Relaxed point defects in Na3NbSe4 (Fdd2)

Each is one defect in a periodic cell, named by the atoms that it adds and removes. Nearby atoms may have rearranged, and its site needn't be the most stable one. Unless it was free, the lattice is the bulk crystal's, which may come from another functional.

Na in place of one Nb atom (Na49Nb15Se64, charge -4), relaxed in r2SCAN+rVV10:
128
Lattice="14.0179 0 -4.0994 0 -14.7618 4.0994 0 0 -16.3977" pbc="T T T"
Se 12.417 -1.603 -18.543
Nb 10.535 -0.189 -18.09
Na 6.939 -0.018 -18.107
Na 11.199 -3.866 -17.102
Na 7.564 -3.627 -16.533
Se 8.529 -8.906 -16.364
Se 9.175 -1.196 -16.376
Se 5.385 -5.618 -16.313
Se 4.952 -0.116 -16.19
Nb 10.441 -7.519 -15.979
Se 13.773 -4.78 -15.815
Na 9.708 -11.584 -15.407
Se 9.6 -5.403 -15.131
Na 4.285 -2.795 -15.113
Na 13.422 -11.15 -14.492
Na 7.004 -7.3 -14.442
Na 0.693 -3.668 -14.437
Se 12.436 -1.441 -14.399
Se 11.921 -8.485 -14.321
Se 2.007 -6.362 -14.315
Se 7.135 -11.858 -13.996
Nb 13.687 -3.413 -13.863
Se 7.089 -2.661 -13.748
Se 11.288 -12.813 -13.181
Na 10.098 -2.736 -12.919
Se 2.513 -2.301 -12.925
Na 3.671 -8.225 -12.552
Na 0.352 -0.288 -12.597
Na 10.426 -6.555 -12.512
Se 1.457 -10.01 -12.392
Se 8.573 -8.71 -12.294
Se 5.465 -5.949 -12.333
Na 0.095 -14.72 -12.236
Na 3.444 -12.433 -12.218
Na 0.025 -7.575 -12.213
Se 12.564 -4.678 -12.125
Nb 7.328 -10.727 -11.909
Nb 6.747 -3.99 -11.79
Na 2.938 -4.519 -11.272
Na 10.965 -10.214 -11.044
Se 5.178 -10.14 -10.969
Se 8.892 -4.68 -10.886
Na 3.451 -0.845 -10.7
Na 10.615 -13.982 -10.531
Se 1.291 -13.107 -10.348
Se 8.499 -12.059 -10.267
Na 6.896 -7.446 -10.238
Se 12.459 -1.572 -10.214
Na 6.88 -0.034 -10.227
Se 5.643 -2.709 -10.084
Na 6.712 -14.435 -9.942
Se 11.688 -7.411 -9.85
Se 2.384 -7.337 -9.938
Na 3.428 -14.684 -9.811
Nb 10.56 -0.14 -9.837
Na 11.419 -4.243 -9.214
Se 12.135 -12.057 -8.873
Se 1.828 -2.781 -8.88
Na 2.726 -11.596 -8.508
Na 6.327 -11.079 -8.397
Na 7.77 -3.775 -8.351
Se 8.519 -8.95 -8.171
Na 0.001 -7.203 -8.203
Se 9.048 -1.04 -8.191
Na 0.019 -0.05 -8.229
Se 5.512 -5.847 -8.134
Se 9.368 -14.682 -7.817
Se 4.98 -13.459 -7.799
Nb 10.445 -7.57 -7.788
Nb 3.562 -7.22 -7.842
Se 4.663 -0.062 -7.82
Se 0.019 -10.076 -7.65
Na 9.756 -11.549 -7.227
Na 4.389 -3.142 -7.21
Se 4.321 -9.367 -7.013
Se 9.754 -5.406 -6.972
Na 13.308 -11.183 -6.303
Na 0.749 -3.605 -6.293
Se 1.531 -13.318 -6.178
Na 6.922 -7.546 -6.195
Se 2.074 -6.293 -6.169
Se 12.44 -1.413 -6.172
Se 11.899 -8.518 -6.106
Nb 0.268 -11.359 -5.65
Nb 13.738 -3.381 -5.725
Se 7.055 -2.795 -5.747
Se 7.329 -11.891 -5.644
Na 4.281 -12.145 -5.26
Se 11.345 -12.777 -4.893
Se 2.736 -1.978 -4.888
Na 10.194 -2.72 -4.623
Na 3.575 -8.22 -4.369
Na 10.402 -6.508 -4.295
Na 0.016 -0.054 -4.181
Se 5.461 -6.024 -4.14
Se 12.619 -4.711 -4.055
Se 1.397 -10.063 -3.953
Se 8.579 -8.66 -3.989
Na 0.047 -7.517 -3.986
Na 13.979 -7.257 -4.015
Se 0.01 -4.625 -3.664
Nb 6.765 -4.047 -3.718
Nb 7.368 -10.695 -3.598
Se 5.111 -10.208 -2.85
Na 11.004 -10.132 -2.885
Na 3.157 -4.537 -2.767
Se 8.886 -4.624 -2.668
Na 10.619 -13.944 -2.227
Se 5.569 -2.698 -2.175
Se 1.477 -13.243 -2.064
Na 3.499 -0.681 -2.136
Na 7.033 -14.634 -1.885
Se 8.463 -12.046 -1.924
Na 6.953 -7.276 -1.933
Nb 3.432 -14.587 -1.664
Se 2.334 -7.318 -1.719
Se 11.652 -7.328 -1.657
Na 2.671 -10.645 -0.991
Se 12.108 -11.896 -0.755
Se 1.847 -2.737 -0.716
Na 6.283 -10.968 -0.21
Se 4.885 -13.57 -0.041
Se 9.227 -14.752 0.374
Se 0.027 -10.115 0.385
Nb 3.529 -7.118 0.374
Se 4.383 -9.243 1.116
Se 1.524 -13.333 1.919
Nb 0.275 -11.361 2.439

Na in place of one Nb atom (Na49Nb15Se64, charge -3, atomic moments summing to 0.6 μB), relaxed in r2SCAN+rVV10:
128
Lattice="14.0179 0 -4.0994 0 -14.7618 4.0994 0 0 -16.3977" pbc="T T T"
Se 12.416 -1.587 -18.574
Na 6.945 -0.064 -18.155
Nb 10.535 -0.184 -18.094
Na 11.205 -3.705 -16.927
Na 7.548 -3.662 -16.526
Se 8.541 -8.91 -16.361
Se 9.178 -1.213 -16.398
Na 0.148 -0.101 -16.372
Se 5.347 -5.647 -16.316
Se 4.991 -0.134 -16.205
Nb 10.454 -7.519 -15.981
Se 13.796 -4.808 -15.835
Na 9.651 -11.585 -15.378
Se 9.602 -5.409 -15.129
Na 4.227 -2.749 -15.12
Na 0.634 -3.706 -14.466
Na 13.273 -11.137 -14.426
Na 6.98 -7.316 -14.443
Se 12.398 -1.464 -14.419
Se 11.925 -8.475 -14.309
Se 1.986 -6.386 -14.28
Se 7.063 -11.881 -13.963
Nb 13.695 -3.419 -13.894
Se 7.056 -2.671 -13.769
Se 11.287 -12.813 -13.137
Se 2.297 -2.048 -13.015
Na 10.102 -2.724 -12.86
Na 3.818 -12.361 -12.541
Na 3.643 -8.253 -12.517
Na 10.427 -6.551 -12.507
Na 0.115 -0.135 -12.539
Na 14.015 -0.036 -12.352
Se 8.569 -8.716 -12.315
Se 5.42 -5.937 -12.348
Se 1.502 -10.234 -12.183
Na 0.067 -7.669 -12.188
Se 12.582 -4.684 -12.157
Nb 7.317 -10.719 -11.896
Nb 6.725 -3.995 -11.805
Na 2.905 -4.38 -11.361
Na 10.926 -10.168 -10.99
Se 5.183 -10.125 -10.924
Se 8.868 -4.683 -10.888
Na 3.409 -0.792 -10.715
Na 10.59 -13.979 -10.499
Se 1.354 -13 -10.463
Se 8.497 -12.048 -10.266
Se 12.429 -1.588 -10.255
Na 6.911 -7.425 -10.24
Na 6.861 -0.033 -10.217
Se 5.582 -2.698 -10.138
Na 6.758 -14.443 -9.925
Se 2.389 -7.302 -9.947
Na 3.536 -14.566 -9.846
Se 11.709 -7.391 -9.847
Nb 10.553 -0.134 -9.845
Na 11.42 -4.257 -9.21
Se 12.141 -12.033 -8.871
Se 1.826 -2.753 -8.914
Na 2.783 -11.459 -8.501
Na 6.367 -11.068 -8.364
Na 7.751 -3.768 -8.361
Se 8.557 -8.955 -8.189
Na 0.018 -7.201 -8.191
Se 5.527 -5.825 -8.151
Se 9.04 -1.039 -8.204
Nb 3.58 -7.2 -7.858
Se 9.35 -14.654 -7.817
Se 4.967 -13.419 -7.79
Nb 10.476 -7.575 -7.781
Se 4.651 -0.057 -7.823
Se 0.015 -10.063 -7.673
Na 9.785 -11.505 -7.162
Na 4.39 -3.142 -7.189
Se 4.353 -9.341 -7.02
Se 9.748 -5.423 -6.973
Na 13.344 -11.154 -6.274
Na 0.755 -3.607 -6.319
Se 1.503 -13.319 -6.248
Na 6.958 -7.529 -6.225
Se 2.099 -6.28 -6.177
Se 12.432 -1.436 -6.199
Se 11.932 -8.528 -6.097
Nb 0.264 -11.354 -5.678
Nb 13.734 -3.399 -5.743
Se 7.076 -2.791 -5.736
Se 7.331 -11.908 -5.629
Na 4.261 -12.114 -5.237
Se 11.38 -12.789 -4.885
Se 2.718 -1.97 -4.9
Na 10.161 -2.741 -4.657
Na 3.603 -8.225 -4.374
Na 10.409 -6.527 -4.289
Se 5.481 -6.042 -4.153
Na 0.01 -0.099 -4.222
Se 12.603 -4.721 -4.082
Se 1.424 -10.076 -3.994
Se 8.598 -8.683 -4.008
Na 0.067 -7.518 -3.981
Na 13.942 -7.283 -3.989
Se 0.023 -4.634 -3.682
Nb 6.78 -4.066 -3.718
Nb 7.376 -10.701 -3.594
Se 5.124 -10.203 -2.84
Na 10.985 -10.146 -2.776
Na 3.159 -4.589 -2.756
Se 8.894 -4.639 -2.653
Na 10.599 -13.968 -2.243
Se 5.568 -2.742 -2.167
Na 3.526 -0.746 -2.152
Se 1.468 -13.234 -2.072
Na 7.012 -14.625 -1.892
Se 8.47 -12.051 -1.915
Na 6.997 -7.274 -1.948
Nb 3.422 -14.58 -1.668
Se 2.314 -7.38 -1.687
Se 11.685 -7.366 -1.65
Na 2.705 -10.652 -1.009
Se 12.134 -12.004 -0.704
Se 1.843 -2.76 -0.721
Na 6.288 -10.965 -0.208
Se 4.869 -13.567 -0.035
Se 9.228 -14.734 0.379
Nb 3.508 -7.154 0.404
Se 0.085 -10.139 0.518
Se 4.371 -9.273 1.16
Se 1.53 -13.42 1.926
Nb 0.301 -11.464 2.513

Nb in place of one Se atom (Na48Nb17Se63, charge +1, atomic moments summing to 1.5 μB), loosely relaxed in r2SCAN+rVV10:
128
Lattice="14.0179 0 -4.0994 0 -14.7618 4.0994 0 0 -16.3977" pbc="T T T"
Se 12.273 -1.757 -18.371
Na 6.942 -0.178 -18.362
Nb 10.465 -0.23 -18.012
Na 11.35 -4.292 -17.231
Na 7.68 -3.721 -16.531
Se 8.953 -1.058 -16.33
Nb 10.407 -7.567 -15.97
Na 0.268 -0.487 -16.048
Na 9.906 -11.311 -15.207
Se 9.616 -5.444 -15.118
Na 4.122 -3.376 -15.073
Na 6.977 -7.321 -14.501
Na 0.597 -3.734 -14.498
Se 12.382 -1.448 -14.367
Na 4.492 -11.935 -14.339
Na 13.182 -11.172 -14.304
Se 2.112 -6.297 -14.308
Se 11.751 -8.587 -14.235
Se 7.365 -12.025 -14.083
Nb 13.723 -3.374 -13.889
Se 6.77 -2.69 -13.911
Se 2.029 -1.348 -13.613
Se 11.383 -12.91 -13.037
Na 10.212 -2.654 -12.765
Na 3.563 -8.295 -12.539
Na 10.334 -6.589 -12.472
Na 13.772 -14.713 -12.351
Se 8.262 -8.726 -12.253
Se 5.377 -5.947 -12.304
Se 4.702 -14.369 -12.151
Se 12.587 -4.715 -12.239
Na 13.988 -7.237 -12.093
Nb 7.187 -10.852 -12.009
Nb 2.855 -12.419 -11.877
Na 0.001 -7.559 -11.946
Nb 6.616 -3.947 -11.879
Se 0.064 -4.642 -11.793
Se 1.346 -10.218 -11.714
Se 13.929 -10.08 -11.729
Se 4.829 -10.635 -11.305
Se 8.797 -4.551 -10.972
Na 10.751 -10.104 -10.782
Na 3.249 -0.842 -10.845
Na 3.169 -4.727 -10.621
Na 10.555 -13.958 -10.394
Se 8.362 -12.063 -10.306
Se 5.463 -2.634 -10.216
Se 12.436 -1.586 -10.249
Na 6.93 -14.573 -10.06
Na 7.194 -7.074 -10.122
Na 6.923 -0.102 -10.059
Nb 3.439 -14.171 -10.034
Se 2.34 -7.441 -9.818
Se 11.677 -7.329 -9.84
Nb 10.564 -0.138 -9.817
Na 11.331 -4.184 -9.133
Se 1.827 -2.634 -8.884
Se 12.115 -12.025 -8.774
Na 2.604 -10.915 -8.695
Na 6.312 -10.957 -8.467
Na 7.702 -3.698 -8.354
Se 8.569 -8.995 -8.24
Se 5.448 -5.731 -8.167
Na 0.007 0 -8.17
Se 4.771 -13.395 -8.146
Se 9.119 -1.1 -8.144
Se 4.613 -0.001 -7.856
Se 9.291 -14.643 -7.756
Nb 10.462 -7.592 -7.771
Nb 3.577 -7.192 -7.769
Se 13.972 -4.641 -7.806
Na 4.391 -3.119 -7.102
Se 4.422 -9.314 -6.962
Se 9.646 -5.468 -6.968
Na 9.759 -11.359 -6.844
Na 7.021 -7.402 -6.261
Na 0.702 -3.62 -6.333
Se 1.485 -13.324 -6.243
Na 13.365 -11.132 -6.174
Se 11.934 -8.541 -6.089
Se 2.096 -6.283 -6.094
Se 12.578 -1.421 -6.065
Se 7.066 -11.979 -5.766
Nb 13.776 -3.468 -5.73
Se 7.051 -2.753 -5.665
Nb 0.216 -11.378 -5.64
Na 4 -11.977 -4.999
Se 2.681 -1.964 -4.934
Se 11.415 -12.817 -4.819
Na 10.222 -2.743 -4.59
Na 3.619 -8.192 -4.319
Na 10.41 -6.582 -4.287
Se 8.637 -8.809 -4.178
Se 5.467 -5.975 -4.175
Na 0.015 -0.094 -4.153
Se 12.607 -4.78 -4.087
Se 1.447 -10.105 -4.004
Na 0.039 -7.543 -3.932
Na 13.964 -7.358 -3.891
Nb 7.345 -10.772 -3.721
Nb 6.75 -4.018 -3.653
Na 3.106 -4.644 -2.893
Se 5.193 -10.136 -2.806
Na 10.949 -10.174 -2.693
Se 8.871 -4.681 -2.686
Na 3.426 -0.9 -2.28
Na 10.701 -14.011 -2.181
Se 8.513 -12.11 -2.101
Na 7.001 -7.379 -2.092
Na 7.099 -14.649 -1.98
Se 5.576 -2.722 -2.006
Se 1.528 -13.174 -1.903
Nb 3.448 -14.583 -1.662
Se 2.29 -7.376 -1.686
Se 11.748 -7.357 -1.577
Na 2.712 -10.419 -1.181
Se 1.938 -2.941 -0.725
Se 12.13 -11.998 -0.592
Na 6.47 -11.033 -0.325
Se 8.515 -8.939 -0.066
Se 5.024 -13.72 -0.027
Se 5.428 -5.739 -0.038
Se 9.312 -14.731 0.387
Nb 3.558 -7.17 0.359
Se 0.313 -10.229 0.7
Se 4.454 -9.293 1.11
Se 1.632 -13.503 2.493
Nb 0.33 -11.43 2.778

Nb in place of one Se atom (Na48Nb17Se63, charge +3), loosely relaxed in r2SCAN+rVV10:
128
Lattice="14.0179 0 -4.0994 0 -14.7618 4.0994 0 0 -16.3977" pbc="T T T"
Se 12.371 -1.665 -18.325
Nb 10.476 -0.238 -18.034
Na 11.326 -4.161 -17.182
Na 7.631 -3.746 -16.558
Se 8.943 -1.121 -16.399
Na 0.115 -0.362 -16.157
Nb 10.439 -7.499 -15.999
Na 9.706 -11.697 -15.547
Se 9.574 -5.41 -15.145
Na 4.113 -3.719 -14.939
Na 7.004 -7.316 -14.544
Na 0.575 -3.667 -14.499
Se 12.397 -1.431 -14.377
Se 11.877 -8.37 -14.269
Se 2.151 -6.221 -14.35
Na 12.883 -11.013 -14.227
Se 7.275 -12.15 -14.061
Nb 13.734 -3.359 -13.896
Se 6.727 -2.774 -13.927
Se 1.993 -1.206 -13.506
Se 11.231 -12.867 -13.044
Na 10.208 -2.686 -12.794
Na 3.536 -8.241 -12.574
Na 10.319 -6.554 -12.49
Na 13.678 -14.557 -12.283
Se 8.31 -8.835 -12.32
Na 13.993 -7.18 -12.253
Se 5.42 -6.041 -12.301
Se 12.565 -4.707 -12.286
Na 0.022 -7.468 -12.056
Se 4.569 -14.433 -11.99
Nb 7.209 -10.919 -12.031
Nb 6.617 -4.011 -11.878
Se 0.113 -4.598 -11.813
Nb 3.098 -12.288 -11.729
Se 13.714 -9.972 -11.626
Se 1.281 -10.424 -11.428
Se 4.833 -10.533 -11.223
Se 8.801 -4.554 -10.955
Na 10.742 -10.092 -10.637
Na 3.155 -4.764 -10.622
Na 3.24 -0.84 -10.621
Na 10.551 -14.003 -10.39
Se 8.339 -12.107 -10.313
Se 12.409 -1.619 -10.343
Se 5.431 -2.71 -10.232
Na 7.066 -14.719 -10.089
Na 7.273 -7.11 -10.131
Na 6.953 -0.227 -10.091
Se 2.367 -7.537 -9.884
Nb 10.57 -0.157 -9.86
Nb 3.504 -14.154 -9.794
Se 11.632 -7.235 -9.82
Na 11.322 -4.102 -8.996
Se 1.83 -2.674 -8.834
Se 12.185 -12.146 -8.738
Na 2.377 -10.71 -8.531
Na 13.997 -0.123 -8.418
Na 6.374 -11.007 -8.335
Na 7.647 -3.714 -8.345
Se 8.598 -9.023 -8.246
Se 5.45 -5.799 -8.203
Se 9.139 -1.151 -8.182
Se 5.066 -13.64 -8.066
Se 4.566 -0.006 -7.907
Se 9.279 -14.648 -7.784
Nb 10.457 -7.564 -7.751
Nb 3.586 -7.258 -7.812
Na 4.335 -3.249 -7.028
Se 4.426 -9.367 -6.947
Se 9.588 -5.465 -6.929
Na 9.775 -11.262 -6.688
Se 1.593 -13.173 -6.427
Na 7.031 -7.411 -6.266
Na 0.654 -3.675 -6.325
Na 13.367 -11.097 -6.173
Se 2.089 -6.317 -6.183
Se 12.608 -1.378 -6.178
Se 11.972 -8.502 -6.098
Se 7.087 -12.071 -5.662
Nb 13.815 -3.4 -5.718
Se 6.981 -2.688 -5.661
Nb 0.21 -11.351 -5.64
Se 2.605 -1.924 -4.978
Na 3.994 -11.935 -4.882
Se 11.463 -12.85 -4.843
Na 10.133 -2.807 -4.826
Na 3.616 -8.172 -4.336
Na 10.405 -6.548 -4.274
Se 8.697 -8.853 -4.233
Se 5.445 -5.962 -4.211
Na 0.071 -14.752 -4.126
Se 12.57 -4.668 -4.102
Se 1.443 -10.085 -4.007
Na 0.028 -7.531 -4.028
Na 13.941 -7.23 -3.968
Se 9.401 -0.025 -3.786
Nb 7.384 -10.774 -3.68
Nb 6.707 -3.997 -3.672
Se 0.056 -4.644 -3.645
Se 5.244 -10.068 -2.789
Na 3.145 -4.673 -2.723
Se 8.843 -4.627 -2.727
Na 10.948 -10.091 -2.592
Na 3.389 -0.949 -2.362
Na 10.67 -14.038 -2.285
Na 7.089 -14.602 -2.153
Na 7.1 -7.373 -2.161
Na 6.997 -0.327 -2.215
Se 8.547 -12.089 -2.022
Se 5.522 -2.745 -1.982
Se 1.544 -13.107 -1.902
Nb 3.436 -14.569 -1.697
Se 2.275 -7.432 -1.684
Se 11.741 -7.271 -1.629
Na 2.741 -10.417 -1.205
Se 12.223 -12.151 -0.591
Se 1.939 -2.833 -0.625
Na 6.454 -10.96 -0.306
Se 5.058 -13.759 -0.077
Se 5.443 -5.829 -0.133
Se 8.597 -8.967 -0.034
Nb 3.558 -7.207 0.341
Se 0.322 -10.081 0.914
Se 4.424 -9.322 1.16
Na 4.425 -11.972 1.931
Se 1.858 -13.335 2.593
Nb 0.376 -11.397 2.89

Nb in place of one Se atom (Na48Nb17Se63, charge +5), loosely relaxed in r2SCAN+rVV10:
128
Lattice="14.0179 0 -4.0994 0 -14.7618 4.0994 0 0 -16.3977" pbc="T T T"
Se 12.382 -1.747 -18.34
Nb 10.522 -0.256 -18.063
Na 11.335 -4.225 -17.201
Na 7.632 -3.778 -16.532
Se 8.929 -1.121 -16.492
Se 8.624 -9.022 -16.408
Na 13.652 -0.016 -16.433
Nb 10.461 -7.527 -16.015
Na 9.634 -11.683 -15.365
Se 9.585 -5.453 -15.152
Na 7.015 -7.325 -14.565
Na 4.258 -3.999 -14.62
Na 0.602 -3.709 -14.535
Se 2.092 -6.309 -14.393
Se 11.963 -8.347 -14.318
Se 12.4 -1.393 -14.325
Na 7.15 -0.053 -14.308
Na 12.95 -10.995 -14.189
Se 7.114 -12.254 -13.992
Nb 13.739 -3.329 -13.876
Se 6.878 -2.807 -13.875
Se 2.264 -1.34 -13.341
Se 11.314 -12.902 -13.06
Na 10.166 -2.728 -12.782
Na 3.581 -8.199 -12.607
Na 10.337 -6.6 -12.498
Se 8.267 -8.93 -12.345
Se 5.426 -6.016 -12.321
Se 12.519 -4.68 -12.314
Na 0.047 -7.362 -12.17
Na 13.986 -0.082 -12.154
Nb 7.121 -10.978 -11.987
Se 0.176 -4.526 -11.809
Nb 6.686 -4.031 -11.827
Se 4.418 -14.281 -11.554
Nb 3.112 -12.273 -11.61
Se 1.332 -10.29 -11.607
Se 13.58 -9.668 -11.562
Se 4.77 -10.475 -11.099
Se 8.838 -4.618 -10.882
Na 10.615 -10.065 -10.566
Na 3.188 -4.685 -10.605
Na 10.502 -14.048 -10.477
Na 3.304 -0.926 -10.423
Se 8.295 -12.154 -10.296
Se 12.374 -1.681 -10.295
Se 5.498 -2.726 -10.188
Na 7.28 -7.14 -10.141
Na 7.043 -0.296 -10.107
Se 2.476 -7.466 -9.909
Nb 10.57 -0.154 -9.889
Se 11.618 -7.179 -9.811
Nb 3.167 -13.919 -9.16
Se 12.395 -12.285 -9.003
Na 11.385 -4.066 -8.795
Na 2.305 -10.145 -8.652
Se 1.814 -2.677 -8.747
Na 13.964 -0.151 -8.408
Na 6.413 -11.046 -8.277
Se 8.606 -9.025 -8.253
Na 0.08 -6.972 -8.346
Na 7.702 -3.668 -8.276
Se 5.534 -5.732 -8.196
Se 9.114 -1.087 -8.196
Se 5.249 -13.885 -8.055
Se 9.326 -14.664 -7.836
Nb 10.462 -7.562 -7.752
Nb 3.674 -7.175 -7.808
Se 1.742 -12.901 -7.291
Se 4.5 -9.299 -6.971
Se 9.593 -5.485 -6.87
Na 4.341 -3.392 -6.813
Na 13.363 -11.139 -6.414
Na 9.755 -11.02 -6.407
Na 0.596 -3.701 -6.283
Se 12.477 -1.495 -6.307
Na 7.072 -7.354 -6.242
Se 2.126 -6.275 -6.21
Se 11.991 -8.57 -6.143
Nb 0.293 -11.318 -5.949
Se 7.091 -12.13 -5.651
Nb 13.817 -3.403 -5.706
Se 6.995 -2.6 -5.568
Na 4.136 -11.87 -5.001
Se 2.547 -1.887 -5.012
Se 11.52 -12.843 -4.924
Na 10.108 -2.837 -4.806
Na 3.642 -8.134 -4.345
Na 10.408 -6.567 -4.259
Se 1.563 -10.243 -4.242
Se 8.684 -8.876 -4.241
Se 5.415 -5.901 -4.212
Na 0.052 -7.584 -4.093
Na 13.897 -7.282 -4.056
Se 12.584 -4.701 -4.111
Na 13.713 -0.303 -4.003
Se 4.5 -14.665 -3.848
Nb 7.355 -10.792 -3.68
Se 0.181 -4.702 -3.58
Nb 6.687 -3.959 -3.615
Se 5.226 -10.067 -2.799
Se 8.819 -4.647 -2.704
Na 3.166 -4.699 -2.551
Na 10.807 -10.056 -2.489
Na 7.069 -0.406 -2.472
Na 10.654 -14.004 -2.377
Na 3.375 -0.967 -2.417
Na 7.026 -14.568 -2.261
Na 7.106 -7.367 -2.169
Se 8.508 -12.094 -2.015
Se 1.47 -13.081 -1.877
Se 5.519 -2.711 -1.899
Nb 3.374 -14.534 -1.726
Se 2.242 -7.562 -1.721
Se 11.737 -7.291 -1.664
Na 2.777 -10.486 -1.237
Se 12.136 -12.091 -0.569
Se 1.882 -2.686 -0.564
Na 6.439 -10.981 -0.284
Se 5.384 -5.868 -0.163
Se 5.003 -13.74 -0.106
Se 9.53 -14.729 0.26
Nb 3.52 -7.281 0.304
Se 0.295 -10.201 0.861
Se 4.428 -9.356 1.168
Na 4.253 -11.989 1.875
Se 1.76 -13.407 2.807
Nb 0.287 -11.428 2.862

Nb in place of one Se atom (Na48Nb17Se63, charge -1), loosely relaxed in r2SCAN+rVV10:
128
Lattice="14.0179 0 -4.0994 0 -14.7618 4.0994 0 0 -16.3977" pbc="T T T"
Se 12.257 -1.786 -18.377
Na 6.932 -0.102 -18.258
Nb 10.453 -0.26 -18.007
Na 11.386 -4.345 -17.283
Na 7.69 -3.757 -16.488
Se 5.346 -5.655 -16.317
Se 8.962 -1.095 -16.307
Na 0.254 -0.389 -16.018
Nb 10.412 -7.572 -15.941
Na 4.249 -2.643 -15.378
Na 9.952 -11.275 -15.183
Se 9.673 -5.422 -15.093
Na 0.723 -3.772 -14.494
Na 6.956 -7.302 -14.45
Na 4.573 -11.949 -14.266
Na 13.296 -11.294 -14.317
Se 12.371 -1.466 -14.341
Se 11.77 -8.623 -14.237
Se 2.031 -6.455 -14.242
Se 7.434 -11.997 -14.071
Nb 13.71 -3.392 -13.869
Se 6.82 -2.662 -13.862
Se 1.962 -1.327 -13.651
Se 11.392 -12.943 -13.031
Na 10.132 -2.725 -12.849
Na 3.602 -8.398 -12.52
Na 13.764 -14.726 -12.357
Na 10.334 -6.615 -12.445
Se 5.361 -5.937 -12.274
Se 8.267 -8.667 -12.208
Se 12.587 -4.72 -12.193
Na 13.985 -0.008 -12.228
Se 4.734 -14.377 -12.146
Na 13.982 -7.269 -12.109
Nb 7.22 -10.83 -11.976
Na 0.03 -7.616 -12.026
Nb 2.768 -12.412 -11.938
Nb 6.606 -3.943 -11.85
Se 0.042 -4.669 -11.769
Se 1.365 -10.166 -11.747
Se 13.982 -10.126 -11.746
Se 4.853 -10.783 -11.381
Na 3.24 -0.836 -10.978
Se 8.783 -4.566 -10.94
Na 10.733 -10.138 -10.835
Na 3.136 -4.713 -10.667
Na 10.528 -13.97 -10.407
Se 8.399 -12.055 -10.234
Se 5.448 -2.618 -10.198
Se 12.469 -1.577 -10.151
Nb 3.324 -14.066 -10.098
Na 7.171 -7.079 -10.097
Na 6.871 -0.051 -10.117
Na 6.831 -14.474 -10.024
Se 2.369 -7.423 -9.798
Se 11.673 -7.377 -9.823
Nb 10.555 -0.164 -9.793
Na 11.346 -4.211 -9.142
Na 2.674 -10.85 -8.888
Se 1.82 -2.638 -8.894
Se 12.111 -12.031 -8.786
Na 6.281 -10.975 -8.516
Na 7.707 -3.696 -8.338
Se 8.544 -8.973 -8.18
Se 4.684 -13.317 -8.126
Se 5.456 -5.71 -8.116
Se 9.077 -1.092 -8.128
Se 9.309 -14.717 -7.755
Se 13.954 -4.669 -7.788
Nb 10.458 -7.596 -7.745
Nb 3.581 -7.175 -7.739
Na 4.395 -3.048 -7.182
Na 9.714 -11.541 -7.072
Se 4.428 -9.301 -6.956
Se 9.671 -5.452 -6.95
Na 0.717 -3.619 -6.298
Se 1.447 -13.382 -6.187
Na 13.358 -11.147 -6.158
Na 7.013 -7.404 -6.208
Se 11.927 -8.551 -6.066
Se 2.073 -6.306 -6.067
Se 12.527 -1.472 -6.042
Se 7.108 -11.935 -5.781
Nb 13.758 -3.494 -5.71
Nb 0.224 -11.403 -5.637
Se 7.032 -2.775 -5.647
Na 4.063 -11.985 -5.227
Se 2.736 -1.987 -4.951
Se 11.345 -12.807 -4.841
Na 10.234 -2.766 -4.536
Na 3.61 -8.219 -4.29
Na 10.426 -6.586 -4.271
Se 8.611 -8.767 -4.093
Se 5.446 -5.978 -4.124
Se 1.445 -10.124 -3.995
Se 12.658 -4.83 -4.033
Na 0.04 -7.567 -3.912
Na 13.962 -7.479 -3.858
Se 4.613 -14.731 -3.769
Nb 7.352 -10.763 -3.708
Se 9.264 -0.031 -3.694
Nb 6.74 -4.02 -3.624
Na 11.097 -10.282 -2.778
Se 5.173 -10.194 -2.813
Na 3.111 -4.674 -2.812
Se 8.858 -4.702 -2.666
Na 3.452 -0.854 -2.293
Na 10.678 -14.031 -2.148
Se 8.516 -12.105 -2.088
Na 7.091 -14.647 -1.963
Na 6.93 -7.38 -2.011
Se 5.596 -2.696 -1.977
Se 1.51 -13.21 -1.899
Nb 3.453 -14.584 -1.668
Se 2.297 -7.387 -1.658
Se 11.719 -7.402 -1.573
Na 2.687 -10.46 -1.131
Se 1.922 -2.918 -0.766
Se 12.108 -12.094 -0.533
Na 6.487 -11.045 -0.302
Se 5.019 -13.696 -0.037
Se 8.488 -8.903 -0.014
Na 0.033 -14.759 0.082
Nb 3.535 -7.179 0.412
Se 0.295 -10.333 0.686
Se 4.495 -9.293 1.095
Se 1.623 -13.591 2.454
Nb 0.328 -11.513 2.83
